Relaxed structures: Al0.0625Ga0.9375As/In0.375Al0.625As0.25P0.75 on AlAs0.625Sb0.375(001)

Each layer is strained to the substrate's lattice, and an alloy is one quasirandom cell.

Bulk Al0.0625Ga0.9375As, strained in its (001) plane (Al0.0625Ga0.9375As), relaxed in r2SCAN+rVV10:
{"group": "P-4m2", "cell": {"a": 8.277, "c": 10.933}, "sites": [["Al", "1b", 0.5, 0.5, 0], ["As", "4j", 0, 0.2498, 0.3751], ["As", "4j", 0, 0.25, 0.875], ["As", "4k", 0.25, 0.5, 0.625], ["As", "4k", 0.25, 0.5, 0.1246], ["Ga", "1a", 0, 0, 0], ["Ga", "1c", 0.5, 0.5, 0.5], ["Ga", "1d", 0, 0, 0.5], ["Ga", "2g", 0, 0.5, 0.0001], ["Ga", "2g", 0, 0.5, 0.5], ["Ga", "8l", 0.2498, 0.2501, 0.25]]}

Bulk In0.375Al0.625As0.25P0.75, strained in its (001) plane (10 Al, 4 As, 6 In and 12 P atoms), relaxed in r2SCAN+rVV10:
32
Lattice="8.2774 0 0 0 8.2774 0 0 0 10.9186" pbc="T T T"
In 0.035 0.009 0.724
In 4.108 0.039 0.771
In 0.035 4.131 0.753
Al 4.109 4.095 0.796
P 6.115 4.123 2.12
P 6.226 0.01 2.222
P 2.169 4.124 2.174
P 2.053 0.009 2.279
Al 2.055 6.171 3.427
Al 6.219 6.173 3.415
Al 2.086 2.102 3.465
Al 6.189 2.101 3.454
P 0.008 2.192 4.663
P 0.007 6.084 4.668
P 4.125 2.085 4.767
As 4.127 6.198 4.775
In 0.046 0.008 6.015
Al 4.101 0.049 6.056
Al 0.025 4.126 6.061
Al 4.112 4.096 6.112
P 6.22 4.122 7.272
As 6.117 0.017 7.398
P 2.057 4.124 7.443
As 2.169 0.017 7.574
Al 2.056 6.127 8.819
In 6.215 6.129 8.822
Al 2.089 2.156 8.868
In 6.183 2.151 8.87
P 0.1 2.087 10.172
P 0.101 6.192 10.172
P 4.034 2.196 10.284
As 4.037 6.085 10.285

A superlattice of the two layers (17 Al, 29 As, 22 Ga, 9 In and 19 P atoms), relaxed in r2SCAN:
96
Lattice="8.2774 0 0 0 8.2774 0 0 0 32.7878" pbc="T T T"
Al 8.27 0 0.612
Ga 8.27 4.135 0.64
Ga 4.149 0.045 0.68
Ga 4.149 4.09 0.677
As 2.054 0.007 2.005
As 6.226 0.007 2.022
As 2.063 4.129 2.019
As 6.218 4.129 2.036
Ga 2.058 2.066 3.392
Ga 6.221 2.066 3.404
Ga 2.07 6.209 3.377
Ga 6.209 6.21 3.387
As 0.003 2.068 4.777
As 4.137 2.068 4.756
As 0.003 6.207 4.757
As 4.137 6.207 4.754
Ga 0.002 4.141 6.134
Ga 4.138 4.138 6.128
Ga 0.002 8.273 6.134
Ga 4.138 8.277 6.127
As 2.07 4.14 7.504
As 6.208 4.14 7.501
As 2.07 8.275 7.501
As 6.208 8.275 7.499
Ga 2.067 2.068 8.871
Ga 6.21 2.068 8.871
Ga 2.068 6.208 8.873
Ga 6.21 6.208 8.872
As 4.138 2.068 10.235
As 4.138 6.21 10.235
As 0 2.061 10.253
As 0 6.216 10.252
Al 0.001 0 11.639
Ga 0 4.139 11.606
Ga 4.137 4.14 11.598
Ga 4.138 8.276 11.607
As 2.074 4.141 12.971
As 6.203 4.14 12.965
As 2.089 8.276 12.995
As 6.189 8.276 12.989
Ga 6.181 2.081 14.346
Ga 2.094 2.081 14.355
Ga 2.09 6.197 14.363
Ga 6.185 6.197 14.353
As 8.271 2.063 15.656
As 8.271 6.216 15.678
As 4.143 2.157 15.761
As 4.143 6.121 15.762
Al 4.145 4.14 17.233
In 8.267 4.128 17.236
In 4.145 0 17.269
In 8.268 0.013 17.264
P 2.176 4.133 18.597
P 6.097 4.133 18.634
P 2.062 0.007 18.749
P 6.212 0.007 18.781
Al 2.097 2.113 19.924
Al 2.056 6.166 19.897
Al 6.216 6.168 19.943
Al 6.175 2.111 19.968
P 0.02 2.201 21.14
P 0.02 6.08 21.163
P 4.11 2.091 21.266
As 4.111 6.194 21.275
In 0.056 0.015 22.501
Al 4.092 0.051 22.55
Al 0.033 4.125 22.555
Al 4.104 4.097 22.612
P 6.22 4.122 23.761
As 6.117 0.019 23.885
P 2.056 4.124 23.944
As 2.171 0.018 24.077
Al 2.058 6.124 25.318
In 6.211 6.128 25.315
Al 2.092 2.16 25.368
In 6.18 2.154 25.364
P 0.102 2.091 26.664
P 0.102 6.187 26.665
P 4.032 2.207 26.792
As 4.034 6.073 26.791
In 0.044 0.008 28.125
In 4.104 0.039 28.176
In 0.042 4.13 28.171
Al 4.103 4.094 28.248
P 6.229 0.01 29.602
P 2.151 4.122 29.638
P 6.133 4.121 29.553
P 2.055 0.009 29.689
Al 6.239 6.194 30.811
Al 2.072 2.077 30.911
Al 6.207 2.076 30.857
Al 2.039 6.194 30.867
P 4.153 2.064 32.148
P 8.265 2.081 32.138
P 8.264 6.192 32.126
As 4.154 6.209 32.152
